Relaxed structures from a DFT study of the recoil ejection of F from the surface of α-cristobalite SiO2(101) with 4.9 F per nm²

They can include metastable forms, forms that only their symmetry keeps from distorting, and reference structures, such as a clean host or a free molecule. Many lattices were held, and may come from another functional. Learned potentials proposed many of the starting structures, and made any amorphous part.

A slab (8 F, 8 H, 56 O and 32 Si atoms), relaxed in r2SCAN with the first 40 atoms held:
104
Lattice="12.8567 0 0 -2.0524 12.6918 0 0 0 22.2" pbc="T T F"
H 7.08 2.814 2
H 3.353 5.987 2
H -0.375 9.16 2
H 8.755 12.333 2
H 1.73 0.184 2.474
H 10.859 3.357 2.474
H 7.132 6.53 2.474
H 3.405 9.703 2.474
O 5.86 1.102 3.332
O 2.133 4.275 3.332
O 11.262 7.448 3.332
O 7.535 10.621 3.332
Si 6.589 2.542 3.355
Si 2.862 5.715 3.355
Si -0.866 8.888 3.355
Si 8.264 12.061 3.355
Si 2.254 0.294 3.843
O 9.266 0.518 3.774
Si 11.383 3.467 3.843
O 5.539 3.691 3.774
Si 7.656 6.64 3.843
O 1.812 6.864 3.774
Si 3.929 9.813 3.843
O 10.941 10.037 3.774
O 0 2.816 3.898
O 9.129 5.989 3.898
O 5.402 9.162 3.898
O 1.675 12.335 3.898
Si 5.232 0.017 4.345
O 2.383 1.84 4.29
Si 1.505 3.19 4.345
O 11.512 5.013 4.29
Si 10.634 6.363 4.345
O 7.785 8.186 4.29
Si 6.907 9.536 4.345
O 4.058 11.358 4.29
O 7.806 2.577 4.414
O 4.078 5.75 4.414
O 0.351 8.923 4.414
O 9.48 12.096 4.414
Si 9.104 1.719 4.848
Si 5.376 4.892 4.848
Si 1.649 8.065 4.848
Si 10.778 11.238 4.848
O 10.407 2.675 4.866
O 6.68 5.848 4.866
O 2.952 9.021 4.866
O -0.775 12.194 4.865
O 5.252 0.632 5.842
O 1.525 3.805 5.842
O 10.654 6.978 5.842
O 6.927 10.151 5.842
O 8.911 1.137 6.343
O 5.183 4.31 6.343
O 1.456 7.483 6.343
O 10.585 10.656 6.343
Si 4.713 0.369 7.339
Si 0.985 3.542 7.339
Si 10.115 6.715 7.339
Si 6.388 9.889 7.339
O 0.239 2.109 7.354
O 9.368 5.283 7.354
O 5.641 8.456 7.355
O 1.915 11.628 7.355
Si 9.51 1.283 7.84
O 3.676 1.527 7.768
Si 5.782 4.456 7.84
O -0.052 4.7 7.768
Si 2.055 7.628 7.839
O 9.078 7.873 7.769
Si -1.671 10.801 7.839
O 5.351 11.046 7.769
O 10.981 0.626 7.921
O 7.252 3.798 7.92
O 3.526 6.971 7.919
O -0.201 10.144 7.919
Si 12.488 0.995 8.341
O 9.649 2.833 8.267
Si 8.76 4.168 8.341
O 5.922 6.006 8.268
Si 5.033 7.341 8.342
O 2.195 9.178 8.269
Si 1.306 10.514 8.342
O -1.532 12.352 8.267
O 5.929 0.407 8.399
O 2.201 3.579 8.399
O 11.33 6.752 8.399
O 7.604 9.926 8.399
Si 3.503 2.736 8.824
Si -0.224 5.908 8.823
Si 8.905 9.082 8.824
Si 5.178 12.255 8.824
O 8.53 0.507 8.854
O 4.802 3.68 8.854
O 1.076 6.852 8.853
O 10.206 10.026 8.853
F 12.526 1.561 9.815
F 8.796 4.734 9.816
F 5.067 7.907 9.816
F 1.34 11.08 9.816
F 3.282 2.167 10.275
F -0.445 5.34 10.275
F 8.684 8.515 10.275
F 4.957 11.688 10.276
